Relaxed point defects in Rb2Zn3O4 (C2/c)

Each is one defect in a periodic cell, named by the atoms that it adds and removes. Nearby atoms may have rearranged, and its site needn't be the most stable one. Unless it was free, the lattice is the bulk crystal's, which may come from another functional.

Rb in place of one O atom (O39Rb21Zn30, charge +2, atomic moments summing to 0.6 μB), loosely relaxed in r2SCAN:
90
Lattice="8.7992 3.2457 -5.5102 7.6061 -9.7371 0.1004 -5.2198 3.2457 -11.3215" pbc="T T T"
Zn 10.84 -3.354 -15.349
O 6.895 -0.79 -15.167
Zn 7.734 -2.507 -14.47
O 9.667 -2.232 -14.148
Rb 4.675 2.27 -13.965
Rb 1.13 4.153 -13.99
O 3.698 5.238 -13.878
O 3.944 -1.066 -13.798
Zn 5.873 -0.774 -13.481
O 6.703 -2.491 -12.779
Zn 2.704 0.006 -12.634
Zn 10.297 -3.179 -12.521
O -1.283 3.991 -12.387
O 6.302 0.749 -12.343
Zn -0.491 -0.787 -11.763
Zn 7.154 -3.986 -11.621
Zn 7.115 2.464 -11.629
O 1.443 -1.052 -11.452
Rb 0.697 2.155 -11.509
O 9.086 -4.265 -11.291
Rb 0.618 -4.101 -11.262
Rb 4.206 -2.415 -11.263
Rb 8.267 -0.827 -11.172
Rb 4.05 4.004 -11.11
O 3.318 0.981 -11.015
O 3.313 -5.455 -10.937
O 10.88 -2.111 -10.924
Zn 5.234 -5.753 -10.663
Zn 5.239 0.703 -10.686
O -1.562 -0.754 -10.094
O 6.06 2.435 -9.971
O 6.132 -4.037 -9.922
Zn 2.111 -0.139 -9.822
Zn 9.712 -3.212 -9.723
O 13.325 -4.047 -9.478
O 5.659 -0.798 -9.518
O -1.954 2.533 -9.478
Zn -1.044 0.754 -8.968
Rb 8.433 -5.858 -8.892
Zn 6.56 -2.43 -8.861
Zn 6.549 3.961 -8.851
O 0.875 1.024 -8.683
Rb 3.093 -3.782 -8.53
O 8.462 -2.162 -8.533
Rb -0.049 -2.325 -8.447
Rb 7.68 0.859 -8.369
Rb 3.66 2.245 -8.334
O 2.74 -1.003 -8.154
Rb 11.066 -0.843 -8.223
O 10.358 -4.166 -8.094
Zn -3.248 2.095 -8.05
Zn 12.282 -3.983 -7.778
Zn 4.674 -0.739 -7.8
Rb 5.821 -5.173 -7.567
O -2.127 0.726 -7.285
O 13.075 -5.706 -7.102
O 5.504 -2.452 -7.108
Zn 1.501 0.11 -7.018
Zn 9.077 -3.122 -6.919
O 5.172 0.764 -6.689
O 12.707 -2.47 -6.641
Zn 5.94 2.533 -6.044
O 0.248 -0.987 -5.853
O 7.814 -4.266 -5.756
O 7.867 2.265 -5.793
Rb 7.11 -7.431 -5.556
Rb 10.547 -5.646 -5.509
Zn 6.11 -3.358 -5.546
Rb 2.849 -2.374 -5.514
Rb 10.539 0.886 -5.46
Rb 7.261 -0.554 -5.42
O 2.135 1.016 -5.375
O 9.715 -2.243 -5.267
Zn 4.06 0.726 -5.061
Zn 3.926 -5.81 -5.015
Zn 11.649 -2.513 -4.975
O 4.824 -4.104 -4.383
O 12.483 -7.268 -4.284
Zn 0.898 -0.108 -4.199
Zn 8.577 -3.397 -4.102
O 4.505 -0.803 -3.917
Zn 5.284 -2.509 -3.186
O 7.275 -8.689 -2.96
O 7.223 -2.345 -2.978
Rb 9.967 -7.361 -2.693
Rb 6.485 -5.682 -2.741
O 1.517 -1.002 -2.554
Zn 3.423 -0.73 -2.252
O 4.2 -2.514 -1.578
Zn 0.296 0.147 -1.404

Zn in place of one O atom (O39Rb20Zn31, charge +2), relaxed in r2SCAN:
90
Lattice="8.7992 3.2457 -5.5102 7.6061 -9.7371 0.1004 -5.2198 3.2457 -11.3215" pbc="T T T"
Zn 10.869 -3.384 -15.314
O 6.863 -0.806 -15.125
Zn 7.663 -2.544 -14.422
O 9.586 -2.322 -14.136
Rb 4.695 2.404 -13.976
Rb 1.231 4.114 -14.039
O 3.92 -1.073 -13.763
O 3.903 5.424 -13.776
Zn 5.832 -0.753 -13.443
O 6.652 -2.503 -12.696
Zn 2.694 0.047 -12.605
Zn 10.278 -3.199 -12.515
O -1.326 4.035 -12.398
O 6.298 0.79 -12.342
Zn -0.486 -0.774 -11.744
Zn 7.13 -4.043 -11.607
Zn 7.101 2.553 -11.634
O 1.442 -1.06 -11.429
O 9.041 -4.272 -11.28
Rb 0.658 2.293 -11.329
Rb 0.565 -4.148 -11.215
Rb 4.168 -2.432 -11.212
Rb 8.302 -0.826 -11.179
Rb 4.082 4.063 -11.16
O 3.325 0.973 -10.972
O 3.281 -5.44 -10.936
O 10.954 -2.202 -10.939
Zn 5.181 -5.818 -10.682
Zn 5.25 0.718 -10.68
O -1.58 -0.771 -10.091
O 6.053 2.448 -9.975
Zn 2.077 -0.121 -9.808
O 6.071 -4.175 -9.703
Zn 9.735 -3.3 -9.715
O -1.881 2.462 -9.631
O 13.349 -4 -9.53
O 5.71 -0.82 -9.525
Zn -1.092 0.748 -8.954
Zn 6.624 -2.436 -8.872
Zn 6.555 3.978 -8.881
O 0.842 0.988 -8.651
Rb 2.798 -3.742 -8.567
Rb 8.152 -5.853 -8.466
O 8.502 -2.178 -8.535
Rb -0.113 -2.288 -8.423
Rb 7.696 0.877 -8.36
Rb 3.609 2.289 -8.369
Rb 11.127 -0.847 -8.26
O 10.383 -4.21 -8.095
O 2.73 -1 -8.143
Zn 4.618 -7.205 -7.882
Zn 5.391 -4.814 -7.944
Zn 4.648 -0.775 -7.875
Zn 12.311 -3.985 -7.807
O 5.402 -2.751 -7.269
O -2.141 0.855 -7.257
O 13.095 -5.732 -7.118
Zn 1.48 0.105 -6.993
Zn 9.145 -3.134 -6.913
O 5.151 0.692 -6.715
O 12.705 -2.485 -6.633
Zn 5.945 2.481 -6.054
O 7.92 -4.314 -5.753
Zn 6.085 -3.844 -5.782
O 0.229 -0.996 -5.833
O 7.87 2.218 -5.748
Rb 7.122 -7.327 -5.541
Rb 10.577 -5.654 -5.517
Rb 2.909 -2.368 -5.526
Rb 7.136 -0.801 -5.509
Rb 10.513 0.838 -5.484
O 2.136 1.011 -5.366
O 9.72 -2.238 -5.26
Zn 4.034 -5.722 -5.07
Zn 4.056 0.719 -5.056
Zn 11.646 -2.526 -4.963
O 12.485 -7.29 -4.288
O 4.881 -4.072 -4.346
Zn 0.89 -0.099 -4.194
Zn 8.577 -3.372 -4.071
O 4.527 -0.8 -3.909
Zn 5.349 -2.495 -3.189
O 7.269 -8.698 -2.94
O 7.274 -2.291 -2.946
Rb 9.929 -7.351 -2.702
Rb 6.505 -5.693 -2.666
O 1.532 -0.988 -2.544
Zn 3.449 -0.738 -2.247
O 4.261 -2.492 -1.566
Zn 0.284 0.129 -1.388

Zn in place of one O atom (O39Rb20Zn31, charge +4), loosely relaxed in r2SCAN:
90
Lattice="8.7992 3.2457 -5.5102 7.6061 -9.7371 0.1004 -5.2198 3.2457 -11.3215" pbc="T T T"
Zn 10.695 -3.105 -15.682
O 6.922 -0.771 -15.302
Zn 7.682 -2.506 -14.632
O 9.692 -2.31 -14.304
Rb 4.786 2.213 -14.08
Rb 1.202 4.093 -14.098
O 3.985 -0.994 -13.851
Zn 5.91 -0.769 -13.558
O 6.809 -2.461 -12.879
O 12.011 -3.359 -12.718
Zn 2.704 0.076 -12.681
Zn 10.074 -3.104 -12.64
O 6.311 0.724 -12.373
O -1.205 3.993 -12.45
Zn -0.478 -0.73 -11.865
Zn 7.145 -3.957 -11.684
Zn 7.108 2.444 -11.701
O 1.421 -1.057 -11.584
O 9.142 -4.05 -11.331
Rb 4.153 -2.38 -11.302
Rb 0.626 2.253 -11.307
Rb 3.894 3.787 -11.268
Rb -3.462 1.022 -11.207
O 3.335 -5.456 -11.114
Rb 8.231 -0.847 -11.071
O 3.293 0.945 -11.012
Zn 5.261 -5.705 -10.74
Zn 5.211 0.682 -10.727
O -1.54 -0.819 -10.211
O 11.152 -1.97 -10.083
O 5.97 2.508 -10.099
O 6.073 -4.033 -10.04
Zn 2.075 -0.206 -9.885
Zn 9.741 -3.278 -9.597
O 5.673 -0.82 -9.56
O -1.885 2.519 -9.622
O 13.32 -3.925 -9.484
Zn -1.017 0.615 -9.001
Zn 6.535 3.992 -8.984
Zn 6.478 -2.529 -8.876
O 0.849 0.932 -8.708
Rb 7.758 -5.626 -8.485
Rb 3.486 -4.014 -8.506
Rb 0.043 -2.459 -8.45
O 8.368 -2.346 -8.492
Rb 7.478 0.983 -8.442
Rb 3.458 2.289 -8.371
O 2.705 -1.13 -8.242
O 10.263 -4.441 -8.069
Zn -2.953 2.308 -8.119
Zn 4.602 -0.781 -7.899
Rb 10.337 -0.499 -7.939
Zn 12.135 -4.221 -7.771
O -2.185 0.717 -7.386
O 13.156 -5.735 -7.164
O 5.423 -2.562 -7.173
Zn 1.515 -0.014 -7.073
Zn 9.063 -3.269 -6.91
O 12.577 -2.41 -6.946
O 5.12 0.738 -6.806
Zn 5.904 2.472 -6.129
Zn 6.082 -3.745 -5.898
O 0.224 -1.046 -5.906
O 7.877 2.202 -5.873
Rb 7.157 -7.44 -5.723
O 7.854 -4.406 -5.723
Rb 7.144 -0.757 -5.62
Rb 10.453 -5.737 -5.464
Rb 2.936 -2.463 -5.469
O 2.144 0.983 -5.476
Zn 3.689 -6.318 -5.421
O 9.708 -2.254 -5.363
Zn 4.052 0.683 -5.155
Zn 11.62 -2.502 -5.088
O 12.518 -7.316 -4.352
O 5.135 -4.059 -4.29
Zn 0.911 -0.115 -4.311
Zn 8.534 -3.336 -4.139
O 4.565 -0.77 -3.964
Zn 3.961 -5.106 -3.267
Zn 5.441 -2.41 -3.222
O -0.352 1.03 -3.191
O 7.349 -2.154 -2.974
Rb 6.907 -5.813 -2.877
Rb 10.042 -7.448 -2.706
O 1.558 -0.939 -2.641
Zn 3.473 -0.744 -2.313
O 4.176 -2.552 -1.717
Zn 0.295 0.135 -1.562
Rb 5.802 -7.158 -0.088

Zn in place of one O atom (O39Rb20Zn31, charge -2), loosely relaxed in r2SCAN:
90
Lattice="8.7992 3.2457 -5.5102 7.6061 -9.7371 0.1004 -5.2198 3.2457 -11.3215" pbc="T T T"
Zn 10.933 -3.44 -15.353
O 6.968 -0.818 -15.15
O 3.921 4.631 -14.664
Zn 7.842 -2.526 -14.419
O 9.772 -2.305 -14.138
Rb 4.776 2.171 -14.029
Rb 1.31 4.227 -13.966
O 3.957 -1.051 -13.779
Zn 5.9 -0.777 -13.496
O 6.724 -2.48 -12.788
Zn 2.714 0.069 -12.605
O -1.258 4.104 -12.41
Zn 10.692 -2.854 -12.312
O 6.331 0.708 -12.297
Zn -0.434 -0.749 -11.767
Zn 7.129 2.475 -11.696
Zn 7.239 -3.972 -11.601
O 1.507 -1.081 -11.45
Rb 4.172 4.099 -11.36
Rb 0.66 -4.136 -11.254
O 9.187 -4.141 -11.319
Rb 4.261 -2.368 -11.291
Rb 0.744 2.414 -11.292
O 3.343 -5.399 -11.02
Rb 8.18 -0.887 -11.044
O 3.338 1.001 -10.968
Zn 5.257 -5.749 -10.622
Zn 5.257 0.732 -10.636
O 10.683 -1.822 -10.444
O -1.446 -0.896 -10.087
O 6.118 -4.001 -9.956
O -1.739 2.27 -9.989
O 6.093 2.481 -9.999
Zn 2.106 -0.125 -9.812
Zn 9.652 -3.269 -9.602
O 13.236 -3.998 -9.481
O 5.668 -0.793 -9.494
Zn -1.002 0.691 -9.03
Zn 6.507 4.024 -8.86
Zn 6.476 -2.543 -8.708
O 0.911 1.041 -8.66
Rb 3.331 -3.741 -8.649
Zn -3.187 2.156 -8.574
Rb 7.687 -5.702 -8.404
Rb 0.057 -2.436 -8.367
O 8.371 -2.195 -8.384
Rb 3.511 2.444 -8.433
Rb 7.668 0.878 -8.324
O 2.716 -1.014 -8.15
Rb 11.078 -0.765 -8.09
O 10.258 -4.311 -8.011
Zn 12.186 -3.968 -7.798
Zn 4.647 -0.715 -7.801
O -2.112 0.677 -7.397
Zn 4.5 -5.842 -7.069
O 13.034 -5.669 -7.113
O 5.433 -2.398 -7.044
Zn 1.512 0.126 -7.005
Zn 9.011 -3.201 -6.84
O 12.747 -2.474 -6.668
O 5.081 0.839 -6.733
Zn 5.912 2.558 -6.076
Zn 5.8 -4.099 -6.019
O 7.826 2.365 -5.915
O 0.266 -0.984 -5.846
O 7.796 -4.323 -5.672
Rb 6.962 -7.395 -5.634
Rb 10.474 0.77 -5.559
Rb 2.934 -2.364 -5.477
Rb 10.522 -5.638 -5.444
Rb 7.105 -0.776 -5.442
O 2.141 1.069 -5.375
O 9.765 -2.329 -5.237
Zn 11.705 -2.56 -4.988
Zn 4.081 0.766 -5.028
Zn 3.829 -5.546 -4.841
O 12.512 -7.24 -4.273
O 4.889 -3.964 -4.19
Zn 0.898 -0.053 -4.219
Zn 8.458 -3.396 -4.083
O 4.553 -0.71 -3.862
Zn 5.38 -2.435 -3.164
O 7.254 -8.644 -3.005
O 7.319 -2.219 -2.889
Rb 6.474 -5.676 -2.766
Rb 10.005 -7.372 -2.675
O 1.573 -0.931 -2.581
Zn 3.502 -0.693 -2.169
O 4.339 -2.415 -1.492
Zn 0.325 0.189 -1.439

Zn in place of one O atom (O39Rb20Zn31, charge +3, atomic moments summing to 0.7 μB), relaxed in r2SCAN:
90
Lattice="8.7992 3.2457 -5.5102 7.6061 -9.7371 0.1004 -5.2198 3.2457 -11.3215" pbc="T T T"
Zn 10.834 -3.36 -15.323
O 6.867 -0.784 -15.137
Zn 7.661 -2.532 -14.447
O 9.586 -2.315 -14.138
Rb 1.248 4.109 -14.069
Rb 4.669 2.357 -13.964
O 3.921 -1.076 -13.765
O 11.497 -4.277 -13.663
Zn 5.834 -0.755 -13.455
O 6.664 -2.491 -12.722
Zn 2.693 0.039 -12.605
Zn 10.25 -3.172 -12.499
O -1.287 4.018 -12.442
O 6.296 0.788 -12.344
Zn 7.167 -4.028 -11.66
Zn -0.488 -0.76 -11.745
Zn 7.102 2.527 -11.623
O 1.435 -1.054 -11.427
Rb 0.69 2.303 -11.359
O 9.07 -4.265 -11.286
Rb 0.578 -4.122 -11.208
Rb 4.159 -2.432 -11.216
Rb 8.294 -0.803 -11.181
Rb 4.073 4.063 -11.141
O 3.325 0.973 -10.974
O 3.3 -5.461 -10.929
O 10.942 -2.167 -10.918
Zn 5.2 -5.779 -10.777
Zn 5.245 0.723 -10.69
O -1.595 -0.706 -10.091
O 6.051 2.449 -9.97
O 6.159 -4.135 -9.837
Zn 2.076 -0.118 -9.814
Zn 9.703 -3.281 -9.704
O 13.35 -4.028 -9.481
O 5.699 -0.817 -9.521
O -1.811 2.663 -9.499
Zn 6.618 -2.42 -8.892
Zn -1.054 0.755 -8.928
Zn 6.561 3.955 -8.845
O 0.857 1.001 -8.65
Rb 2.814 -3.758 -8.511
O 8.482 -2.177 -8.513
Rb 8.266 -5.881 -8.448
Rb -0.113 -2.28 -8.438
Rb 3.631 2.298 -8.363
Rb 7.692 0.873 -8.348
Zn 5.512 -4.863 -8.175
Rb 11.041 -0.798 -8.176
O 10.388 -4.183 -8.092
O 2.721 -1.005 -8.146
Zn -3.043 2.396 -8.021
Zn 4.611 -0.71 -7.921
Zn 12.301 -3.999 -7.745
O 5.369 -2.949 -7.36
O -2.14 0.838 -7.264
O 13.096 -5.734 -7.091
Zn 1.485 0.109 -6.988
Zn 9.137 -3.146 -6.902
O 5.155 0.677 -6.712
O 12.696 -2.464 -6.623
Zn 5.946 2.478 -6.039
O 7.905 -4.343 -5.767
Zn 6.068 -3.909 -5.824
O 0.227 -0.985 -5.838
O 7.87 2.214 -5.741
Rb 7.102 -7.337 -5.524
Rb 10.569 -5.658 -5.499
Rb 2.892 -2.374 -5.51
Rb 7.121 -0.845 -5.525
Rb 10.513 0.906 -5.433
O 2.138 1.012 -5.364
O 9.703 -2.247 -5.251
Zn 4.055 0.714 -5.052
Zn 11.632 -2.502 -4.959
Zn 3.919 -5.715 -4.802
O 4.891 -4.088 -4.364
O 12.484 -7.296 -4.287
Zn 0.889 -0.097 -4.192
Zn 8.554 -3.398 -4.074
O 4.542 -0.821 -3.934
Zn 5.351 -2.51 -3.187
O 7.27 -8.699 -2.933
O 7.267 -2.31 -2.948
Rb 9.929 -7.35 -2.705
Rb 6.525 -5.702 -2.65
O 1.531 -0.991 -2.542
Zn 3.455 -0.748 -2.285
O 4.257 -2.487 -1.57
Zn 0.276 0.122 -1.392

Zn in place of one O atom (O39Rb20Zn31, charge -1, atomic moments summing to 0.7 μB), loosely relaxed in r2SCAN:
90
Lattice="8.7992 3.2457 -5.5102 7.6061 -9.7371 0.1004 -5.2198 3.2457 -11.3215" pbc="T T T"
Zn 10.889 -3.472 -15.408
O 6.99 -0.804 -15.151
O 3.823 4.6 -14.68
Zn 7.842 -2.533 -14.422
O 9.785 -2.328 -14.14
Rb 4.741 2.179 -14.025
Rb 1.273 4.175 -13.957
O 3.971 -1.025 -13.792
Zn 5.914 -0.769 -13.5
O 6.742 -2.477 -12.785
Zn 2.719 0.083 -12.605
Zn 10.629 -2.951 -12.394
O -1.264 4.088 -12.403
O 6.347 0.707 -12.291
Zn -0.438 -0.74 -11.766
Zn 7.114 2.481 -11.688
Zn 7.232 -3.972 -11.605
O 1.499 -1.065 -11.452
O 9.194 -4.155 -11.351
Rb 0.647 -4.13 -11.259
Rb 4.269 -2.349 -11.325
Rb 4.136 4.039 -11.258
Rb 0.695 2.399 -11.249
Rb 8.25 -0.878 -11.073
O 3.327 -5.414 -11.007
O 3.338 1 -10.958
Zn 5.241 -5.743 -10.64
O 10.811 -1.946 -10.569
Zn 5.263 0.725 -10.634
O -1.465 -0.858 -10.086
O 6.12 -4.013 -9.955
O 6.092 2.473 -9.986
Zn 2.099 -0.124 -9.811
O -1.844 2.348 -9.822
Zn 9.682 -3.295 -9.641
O 13.28 -3.998 -9.464
O 5.681 -0.803 -9.504
Zn -1.058 0.711 -8.99
Zn 6.529 4.009 -8.852
Zn 6.504 -2.53 -8.737
O 0.867 1.024 -8.66
Rb 3.323 -3.755 -8.637
O 8.418 -2.204 -8.456
Zn -3.349 2.098 -8.483
Rb 7.711 -5.676 -8.376
Rb 0.054 -2.398 -8.391
Rb 3.504 2.407 -8.384
Rb 7.675 0.862 -8.335
O 2.726 -1.007 -8.152
Rb 11.055 -0.748 -8.142
O 10.284 -4.3 -8.04
Zn 12.208 -3.966 -7.779
Zn 4.662 -0.717 -7.811
O -2.182 0.707 -7.361
O 13.035 -5.667 -7.118
O 5.462 -2.41 -7.068
Zn 4.503 -5.824 -7.02
Zn 1.513 0.124 -7.01
Zn 9.038 -3.174 -6.87
O 12.736 -2.449 -6.673
O 5.092 0.824 -6.729
Zn 5.907 2.553 -6.088
Zn 5.82 -4.06 -5.998
O 7.819 2.365 -5.958
O 0.256 -0.974 -5.861
O 7.802 -4.295 -5.708
Rb 7.008 -7.412 -5.608
Rb 2.961 -2.357 -5.497
Rb 10.491 0.78 -5.535
Rb 10.531 -5.614 -5.439
Rb 7.134 -0.745 -5.428
O 2.14 1.066 -5.381
O 9.769 -2.319 -5.256
Zn 11.706 -2.538 -4.986
Zn 4.078 0.769 -5.037
Zn 3.94 -5.546 -4.746
O 12.519 -7.241 -4.278
O 4.922 -3.942 -4.167
Zn 0.902 -0.061 -4.227
Zn 8.462 -3.382 -4.101
O 4.532 -0.716 -3.874
Zn 5.381 -2.409 -3.129
O 7.27 -8.635 -3.013
O 7.317 -2.222 -2.892
Rb 10.004 -7.354 -2.681
Rb 6.533 -5.674 -2.732
O 1.562 -0.945 -2.588
Zn 3.477 -0.685 -2.193
O 4.311 -2.398 -1.477
Zn 0.324 0.194 -1.454

Zn in place of one Rb atom (O40Rb19Zn31, charge +1), loosely relaxed in r2SCAN:
90
Lattice="8.7992 3.2457 -5.5102 7.6061 -9.7371 0.1004 -5.2198 3.2457 -11.3215" pbc="T T T"
Zn 10.871 -3.341 -15.327
O 6.866 -0.793 -15.158
Zn 7.69 -2.515 -14.458
O 9.614 -2.254 -14.159
Rb 1.193 4.083 -14.073
Rb 4.724 2.383 -13.998
O 3.893 -1.042 -13.782
O 3.886 5.447 -13.797
Zn 5.828 -0.756 -13.466
O 6.648 -2.473 -12.775
Zn 2.714 0.082 -12.608
Zn 10.229 -3.198 -12.534
O -1.339 4.016 -12.466
O 6.279 0.767 -12.342
Zn -0.511 -0.765 -11.76
Zn 7.097 2.504 -11.655
Zn 7.089 -3.987 -11.642
O 1.421 -1.011 -11.488
O 9.009 -4.307 -11.343
Rb 0.614 -4.078 -11.233
Rb 8.314 -0.836 -11.16
Rb 0.64 2.384 -11.232
Rb 4.094 4.094 -11.2
Rb 4.064 -2.433 -11.142
O 3.29 -5.444 -10.968
O 3.303 1 -10.967
O 10.898 -2.298 -10.904
Zn 5.231 0.735 -10.679
Zn 5.21 -5.733 -10.649
O -1.543 -0.793 -10.087
O 6.029 2.474 -9.984
O 6.055 -4.028 -9.934
Zn 2.045 -0.115 -9.821
Zn 9.659 -3.365 -9.716
O -1.907 2.454 -9.664
O 13.309 -3.987 -9.461
O 5.696 -0.799 -9.532
Zn 6.519 -2.481 -8.876
Zn -1.071 0.726 -8.945
Zn 6.522 4 -8.859
O 0.852 0.971 -8.623
O 8.423 -2.233 -8.516
Rb 11.086 -0.692 -8.529
Rb 7.687 -5.681 -8.37
Rb 0.029 -2.392 -8.423
Rb 7.651 0.91 -8.413
Rb 3.484 2.406 -8.398
Rb 3.359 -4.04 -8.209
O 2.722 -1.064 -8.195
O 10.305 -4.296 -8.094
Zn 4.622 -7.255 -7.911
Zn 4.596 -0.657 -7.935
Zn 12.227 -3.962 -7.8
O -2.157 0.773 -7.291
O 13.068 -5.693 -7.087
O 5.424 -2.438 -7.042
Zn 1.514 -0.011 -6.979
Zn 9.136 -3.155 -6.916
O 5.099 -5.728 -6.757
O 12.643 -2.42 -6.694
O 5.123 0.762 -6.733
Zn 6.049 -4.15 -6.119
Zn 5.938 2.527 -6.059
O 0.217 -1.032 -5.83
O 7.856 2.22 -5.75
O 7.904 -4.327 -5.732
Rb 7.084 -7.425 -5.573
Rb 7.263 -0.751 -5.581
Rb 10.529 -5.644 -5.489
Zn 4.402 -2.119 -5.476
Rb 10.549 0.84 -5.504
O 2.093 1.036 -5.383
O 9.718 -2.245 -5.267
Zn 4.002 -5.784 -5.132
Zn 3.991 0.819 -5.124
Zn 11.651 -2.517 -4.978
O 4.792 -3.826 -4.522
O 12.48 -7.291 -4.283
Zn 0.92 -0.156 -4.216
Zn 8.532 -3.37 -4.102
O 4.382 -0.872 -4.069
Zn 5.427 -2.571 -3.071
O -0.349 1.01 -3.052
O 7.29 -2.212 -2.952
Rb 6.458 -5.659 -2.766
Rb 9.886 -7.329 -2.671
O 1.504 -1.016 -2.541
Zn 3.401 -0.75 -2.249
O 4.264 -2.447 -1.57
Zn 0.275 0.128 -1.394
